Relaxed structures: Fm-3m SrO(100) on Pnma Sb2S3(100)

10 cells of SrO(100) on 3 of Sb2S3(100), with [021] along [001]; the film is strained by +0.0% and −2.5% in the plane and +0.9% along its normal. The learned potential PET-MAD placed the film on the substrate, for up to three pairs of terminations. DFT then relaxed up to 6 Å on each side of the interface, with the rest of the substrate held and the rest of the film rigid, and the same atoms of each slab alone.

The interface (70 O, 72 S, 48 Sb and 70 Sr atoms), relaxed in r2SCAN+rVV10:
260
Lattice="0 11.2201 0 -11.5166 0 0 0 0 53.76" pbc="T T F"
S -10.566 2.081 6.851
S -6.727 2.081 6.851
S -2.888 2.081 6.851
Sb -8.645 0.428 7.54
Sb -4.806 0.428 7.54
Sb -0.967 0.428 7.54
S -8.645 4.945 7.591
S -4.807 4.945 7.591
S -0.968 4.945 7.591
S -10.561 9.772 8.667
S -6.722 9.772 8.667
S -2.883 9.772 8.667
Sb -10.565 3.829 8.779
Sb -6.726 3.829 8.779
Sb -2.887 3.829 8.779
Sb -8.642 7.598 9.528
Sb -4.803 7.598 9.528
Sb -0.964 7.598 9.528
S -8.642 1.307 9.811
S -4.803 1.307 9.811
S -0.964 1.307 9.811
S -10.562 6.249 10.562
S -6.724 6.249 10.562
S -2.885 6.249 10.562
Sb -10.568 10.801 10.903
Sb -6.729 10.801 10.903
Sb -2.89 10.801 10.903
S -8.643 9.023 11.579
S -4.805 9.023 11.579
S -0.966 9.023 11.579
S -10.557 3.47 12.581
S -6.718 3.47 12.581
S -2.879 3.47 12.581
Sb -8.637 5.224 13.233
Sb -4.799 5.224 13.233
Sb -0.96 5.224 13.233
S -8.637 0.681 13.505
S -4.799 0.681 13.505
S -0.96 0.681 13.505
S -10.557 6.979 14.354
S -6.718 6.979 14.354
S -2.879 6.979 14.354
Sb -10.557 1.948 14.598
Sb -6.718 1.948 14.598
Sb -2.879 1.948 14.598
Sb -8.637 9.272 15.254
Sb -4.799 9.272 15.254
Sb -0.96 9.272 15.254
S -8.637 4.241 15.499
S -4.799 4.241 15.499
S -0.96 4.241 15.499
S -10.557 10.539 16.348
S -6.718 10.539 16.348
S -2.879 10.539 16.348
Sb -10.557 5.997 16.619
Sb -6.718 5.997 16.619
Sb -2.879 5.997 16.619
S -8.637 7.751 17.272
S -4.799 7.751 17.272
S -0.96 7.751 17.272
S -10.557 2.14 18.303
S -6.718 2.14 18.303
S -2.879 2.14 18.303
Sb -8.637 0.387 18.955
Sb -4.799 0.387 18.955
Sb -0.96 0.387 18.955
S -8.637 4.929 19.227
S -4.799 4.929 19.227
S -0.96 4.929 19.227
S -10.557 9.851 20.075
S -6.718 9.851 20.075
S -2.879 9.851 20.075
Sb -10.557 3.662 20.32
Sb -6.718 3.662 20.32
Sb -2.879 3.662 20.32
Sb -8.637 7.558 20.976
Sb -4.799 7.558 20.976
Sb -0.96 7.558 20.976
S -8.637 1.369 21.221
S -4.799 1.369 21.221
S -0.96 1.369 21.221
S -10.557 6.291 22.069
S -6.718 6.291 22.069
S -2.879 6.291 22.069
Sb -10.557 10.834 22.341
Sb -6.718 10.834 22.341
Sb -2.879 10.834 22.341
S -8.637 9.08 22.993
S -4.799 9.08 22.993
S -0.96 9.08 22.993
S -10.46 3.33 23.93
S -6.751 3.341 23.974
S -2.936 3.449 23.989
Sb -8.612 5.038 24.553
Sb -4.67 5.395 24.725
Sb -1.043 5.371 24.713
S -4.818 0.616 25.049
S -0.973 0.688 25.047
S -8.6 0.519 25.076
S -2.832 6.838 25.744
S -10.619 6.952 25.733
S -6.692 6.979 25.738
Sb -6.724 2.005 26.035
Sb -10.57 2.101 26.04
Sb -2.812 2.156 26.062
Sb -4.753 9.633 26.623
Sb -8.647 9.53 26.672
Sb -0.978 9.572 26.694
S -0.907 4.016 26.813
S -8.656 4.199 26.891
S -4.861 4.163 26.903
Sb -6.596 5.928 27.92
Sb -10.508 6.124 28.02
S -10.57 10.544 28.003
S -6.683 10.496 27.982
S -2.875 10.629 27.992
S -4.734 7.651 28.612
S -0.952 7.771 28.622
Sb -2.821 6.035 28.732
S -8.678 7.668 28.669
O -2.783 5.944 30.738
Sr -2.781 0.255 31.298
Sr -10.832 1.354 31.311
Sr -7.402 2.507 31.335
Sr -3.976 3.553 31.338
Sr -9.677 9.243 31.254
Sr -6.231 10.367 31.284
O -5.081 1.408 31.449
O -1.64 2.554 31.436
O -9.677 3.642 31.449
Sr -0.357 4.713 31.354
O -6.195 4.774 31.442
Sr -8.515 5.92 31.39
O -8.536 0.276 31.454
O -10.842 6.962 31.514
Sr -5.168 7.093 31.479
Sr -1.589 8.252 31.456
O -0.474 10.395 31.525
O -7.35 8.146 31.591
O -3.901 9.26 31.583
Sr -8.532 0.264 33.928
O -10.835 1.41 33.924
Sr -5.084 1.385 33.939
O -7.381 2.528 33.915
Sr -1.619 2.502 33.92
O -3.908 3.685 33.867
O -0.509 4.778 33.89
O -2.775 0.293 33.953
Sr -9.675 3.629 33.95
Sr -6.237 4.758 33.95
O -8.522 5.877 33.951
Sr -10.815 7.018 33.959
O -5.024 6.979 33.977
O -1.632 8.091 33.964
Sr -7.404 8.165 33.997
O -9.692 9.253 33.962
Sr -3.937 9.29 33.991
O -6.23 10.392 33.966
Sr -0.454 10.392 33.975
Sr -2.766 5.888 34.058
O -8.53 0.28 36.55
Sr -2.772 0.28 36.55
Sr -10.834 1.402 36.55
O -5.075 1.402 36.55
Sr -7.379 2.524 36.55
O -1.62 2.524 36.55
O -9.682 3.646 36.55
Sr -3.924 3.646 36.55
O -6.227 4.768 36.55
Sr -0.469 4.768 36.55
Sr -8.53 5.89 36.55
O -2.772 5.89 36.55
O -10.834 7.012 36.55
Sr -5.075 7.012 36.55
O -7.379 8.134 36.55
Sr -1.62 8.134 36.55
Sr -9.682 9.256 36.55
O -3.924 9.256 36.55
Sr -6.227 10.378 36.55
O -0.469 10.378 36.55
Sr -8.53 0.28 39.147
O -2.772 0.28 39.147
O -10.834 1.402 39.147
Sr -5.075 1.402 39.147
O -7.379 2.524 39.147
Sr -1.62 2.524 39.147
Sr -9.682 3.646 39.147
O -3.924 3.646 39.147
Sr -6.227 4.768 39.147
O -0.469 4.768 39.147
O -8.53 5.89 39.147
Sr -2.772 5.89 39.147
Sr -10.834 7.012 39.147
O -5.075 7.012 39.147
Sr -7.379 8.134 39.147
O -1.62 8.134 39.147
O -9.682 9.256 39.147
Sr -3.924 9.256 39.147
O -6.227 10.378 39.147
Sr -0.469 10.378 39.147
O -8.53 0.28 41.744
Sr -2.772 0.28 41.744
Sr -10.834 1.402 41.744
O -5.075 1.402 41.744
Sr -7.379 2.524 41.744
O -1.62 2.524 41.744
O -9.682 3.646 41.744
Sr -3.924 3.646 41.744
O -6.227 4.768 41.744
Sr -0.469 4.768 41.744
Sr -8.53 5.89 41.744
O -2.772 5.89 41.744
O -10.834 7.012 41.744
Sr -5.075 7.012 41.744
O -7.379 8.134 41.744
Sr -1.62 8.134 41.744
Sr -9.682 9.256 41.744
O -3.924 9.256 41.744
Sr -6.227 10.378 41.744
O -0.469 10.378 41.744
Sr -8.531 0.28 44.341
O -2.774 0.281 44.338
O -10.836 1.403 44.338
Sr -5.076 1.402 44.341
O -7.381 2.525 44.338
Sr -1.621 2.524 44.341
Sr -9.682 3.646 44.341
O -3.926 3.647 44.338
Sr -6.228 4.768 44.341
O -0.471 4.769 44.338
O -8.533 5.891 44.338
Sr -2.773 5.89 44.341
Sr -10.834 7.012 44.341
O -5.078 7.013 44.338
Sr -7.379 8.134 44.341
O -1.623 8.135 44.338
O -9.684 9.257 44.338
Sr -3.924 9.256 44.341
O -6.229 10.379 44.338
Sr -0.469 10.378 44.341
O -8.531 0.275 46.836
O -5.076 1.397 46.836
O -1.621 2.519 46.836
O -9.683 3.641 46.836
O -6.228 4.763 46.836
O -2.773 5.885 46.836
O -10.834 7.007 46.836
O -7.379 8.129 46.836
O -3.924 9.251 46.836
O -0.469 10.373 46.836
Sr -2.773 0.278 46.912
Sr -10.835 1.4 46.912
Sr -7.38 2.522 46.912
Sr -3.925 3.644 46.912
Sr -0.47 4.766 46.912
Sr -8.531 5.888 46.912
Sr -5.077 7.01 46.912
Sr -1.622 8.132 46.912
Sr -9.683 9.254 46.912
Sr -6.228 10.376 46.912

The strained slab of Fm-3m SrO(100) alone (70 O and 70 Sr atoms), relaxed in r2SCAN+rVV10:
140
Lattice="0 11.2201 0 -11.5166 0 0 0 0 28.8" pbc="T T F"
O -8.535 0.241 6.715
Sr -2.777 0.241 6.653
Sr -10.839 1.363 6.653
O -5.08 1.363 6.715
Sr -7.384 2.486 6.653
O -1.625 2.485 6.715
O -9.687 3.607 6.715
Sr -3.929 3.608 6.653
O -6.232 4.729 6.715
Sr -0.474 4.73 6.653
Sr -8.536 5.852 6.653
O -2.777 5.851 6.715
O -10.839 6.973 6.715
Sr -5.081 6.974 6.653
O -7.384 8.095 6.715
Sr -1.626 8.096 6.653
Sr -9.687 9.218 6.653
O -3.929 9.217 6.715
Sr -6.232 10.34 6.653
O -0.474 10.339 6.715
Sr -8.535 0.242 9.217
O -2.777 0.242 9.191
O -10.839 1.364 9.191
Sr -5.08 1.364 9.217
O -7.384 2.486 9.191
Sr -1.626 2.486 9.217
Sr -9.687 3.608 9.217
O -3.929 3.608 9.191
Sr -6.232 4.73 9.217
O -0.474 4.73 9.191
O -8.536 5.852 9.191
Sr -2.777 5.852 9.217
Sr -10.839 6.974 9.217
O -5.08 6.974 9.191
Sr -7.384 8.096 9.217
O -1.626 8.096 9.191
O -9.687 9.218 9.191
Sr -3.929 9.218 9.217
O -6.232 10.34 9.191
Sr -0.474 10.34 9.217
O -8.535 0.242 11.803
Sr -2.776 0.242 11.803
Sr -10.838 1.365 11.803
O -5.08 1.365 11.803
Sr -7.383 2.486 11.803
O -1.625 2.486 11.803
O -9.686 3.608 11.803
Sr -3.928 3.608 11.803
O -6.231 4.731 11.803
Sr -0.473 4.731 11.803
Sr -8.535 5.853 11.803
O -2.776 5.853 11.803
O -10.838 6.975 11.803
Sr -5.08 6.975 11.803
O -7.383 8.097 11.803
Sr -1.625 8.097 11.803
Sr -9.686 9.219 11.803
O -3.928 9.219 11.803
Sr -6.231 10.341 11.803
O -0.473 10.341 11.803
Sr -8.535 0.242 14.4
O -2.776 0.242 14.4
O -10.838 1.365 14.4
Sr -5.08 1.365 14.4
O -7.383 2.486 14.4
Sr -1.625 2.486 14.4
Sr -9.686 3.608 14.4
O -3.928 3.608 14.4
Sr -6.231 4.731 14.4
O -0.473 4.731 14.4
O -8.535 5.853 14.4
Sr -2.776 5.853 14.4
Sr -10.838 6.975 14.4
O -5.08 6.975 14.4
Sr -7.383 8.097 14.4
O -1.625 8.097 14.4
O -9.686 9.219 14.4
Sr -3.928 9.219 14.4
O -6.231 10.341 14.4
Sr -0.473 10.341 14.4
O -8.535 0.242 16.997
Sr -2.776 0.242 16.997
Sr -10.838 1.365 16.997
O -5.08 1.365 16.997
Sr -7.383 2.486 16.997
O -1.625 2.486 16.997
O -9.686 3.608 16.997
Sr -3.928 3.608 16.997
O -6.231 4.731 16.997
Sr -0.473 4.731 16.997
Sr -8.535 5.853 16.997
O -2.776 5.853 16.997
O -10.838 6.975 16.997
Sr -5.08 6.975 16.997
O -7.383 8.097 16.997
Sr -1.625 8.097 16.997
Sr -9.686 9.219 16.997
O -3.928 9.219 16.997
Sr -6.231 10.341 16.997
O -0.473 10.341 16.997
Sr -8.535 0.243 19.594
O -2.779 0.244 19.591
O -10.84 1.366 19.591
Sr -5.08 1.365 19.594
O -7.385 2.488 19.591
Sr -1.625 2.487 19.594
Sr -9.687 3.609 19.594
O -3.93 3.61 19.591
Sr -6.232 4.731 19.594
O -0.475 4.732 19.591
O -8.537 5.854 19.591
Sr -2.777 5.853 19.594
Sr -10.838 6.975 19.594
O -5.082 6.976 19.591
Sr -7.383 8.097 19.594
O -1.627 8.098 19.591
O -9.688 9.22 19.591
Sr -3.929 9.219 19.594
O -6.234 10.342 19.591
Sr -0.473 10.341 19.594
O -8.535 0.238 22.088
O -5.08 1.36 22.088
O -1.625 2.482 22.088
O -9.687 3.604 22.088
O -6.232 4.726 22.088
O -2.777 5.848 22.088
O -10.839 6.97 22.088
O -7.384 8.092 22.088
O -3.929 9.214 22.088
O -0.474 10.336 22.088
Sr -2.777 0.241 22.165
Sr -10.839 1.363 22.165
Sr -7.384 2.485 22.165
Sr -3.929 3.607 22.165
Sr -0.474 4.729 22.165
Sr -8.536 5.851 22.165
Sr -5.081 6.973 22.165
Sr -1.626 8.095 22.165
Sr -9.687 9.217 22.165
Sr -6.233 10.339 22.165
